Relaxed surfaces of Ni2PtCu (P4/mmm)

Miller indices refer to the conventional cell with roughly a = 3.6 Å, c = 3.6 Å. A slab's termination, or an adsorbate's site, needn't be the most stable one. Unless it was free, the lattice is the bulk crystal's, which may come from another functional.

A (111) slab (4 Cu, 8 Ni and 4 Pt atoms, net moment 6 μB), relaxed in RPBE:
16
Lattice="5.2486 0 0 2.6243 4.5404 0 0 0 20.6446" pbc="T T F"
Cu 2.624 0.019 7.073
Pt 5.249 0.005 7.111
Ni 1.335 2.254 7.178
Ni 3.914 2.254 7.178
Ni 1.314 0.759 9.243
Ni 3.935 0.759 9.243
Cu 2.624 3.036 9.265
Pt 5.249 3.044 9.268
Pt 2.624 1.487 11.376
Cu 5.249 1.495 11.379
Ni 3.938 3.771 11.402
Ni 6.559 3.771 11.402
Ni 3.959 2.276 13.467
Ni 6.538 2.276 13.467
Pt 2.624 4.526 13.534
Cu 5.249 4.512 13.572

A (111) slab with H added as an adsorbate (4 Cu, 1 H, 8 Ni and 4 Pt atoms, net moment 6.4 μB), relaxed in RPBE with the first 8 atoms held:
17
Lattice="2.6243 4.5404 0 -2.6243 4.5404 0 0 0 20.6446" pbc="T T F"
Cu 0 4.559 5.823
Pt 0 0.005 5.861
Ni -1.29 6.795 5.928
Ni 1.29 6.795 5.928
Pt 0 3.044 8.018
Ni -1.31 5.3 7.993
Ni 1.31 5.3 7.993
Cu 0 7.576 8.015
Cu 0 1.509 10.148
Ni -1.317 3.778 10.144
Ni 1.317 3.778 10.144
Pt 0 6.029 10.116
Ni -1.287 2.26 12.237
Ni 1.286 2.26 12.236
Pt 0 0.021 12.313
Cu 0 4.504 12.3
H 0 7.535 13.133

A (111) slab with H added as an adsorbate (4 Cu, 1 H, 8 Ni and 4 Pt atoms, net moment 6.7 μB), relaxed in RPBE with the first 8 atoms held:
17
Lattice="2.6243 4.5404 0 -2.6243 4.5404 0 0 0 20.6446" pbc="T T F"
Cu 0 4.559 5.823
Pt 0 0.005 5.861
Ni -1.29 6.795 5.928
Ni 1.29 6.795 5.928
Pt 0 3.044 8.018
Ni -1.31 5.3 7.993
Ni 1.31 5.3 7.993
Cu 0 7.576 8.015
Cu 0 1.502 10.137
Ni -1.311 3.783 10.145
Ni 1.311 3.783 10.145
Pt 0 6.046 10.129
Ni -1.306 2.32 12.245
Ni 1.306 2.32 12.245
Cu 0 4.542 12.309
Pt 0 9.068 12.318
H 0 1.564 13.149

A (111) slab with H added as an adsorbate (4 Cu, 1 H, 8 Ni and 4 Pt atoms, net moment 6.6 μB), relaxed in RPBE with the first 8 atoms held:
17
Lattice="2.6243 4.5404 0 -2.6243 4.5404 0 0 0 20.6446" pbc="T T F"
Cu 0 4.559 5.823
Pt 0 0.005 5.861
Ni -1.29 6.795 5.928
Ni 1.29 6.795 5.928
Pt 0 3.044 8.018
Ni -1.31 5.3 7.993
Ni 1.31 5.3 7.993
Cu 0 7.576 8.015
Cu 0 1.52 10.129
Ni -1.313 3.789 10.133
Ni 1.313 3.789 10.133
Pt 0 6.041 10.159
Pt 0 0.004 12.244
Ni -1.287 2.305 12.253
Ni 1.287 2.305 12.253
Cu 0 4.546 12.349
H 0 2.936 13.147
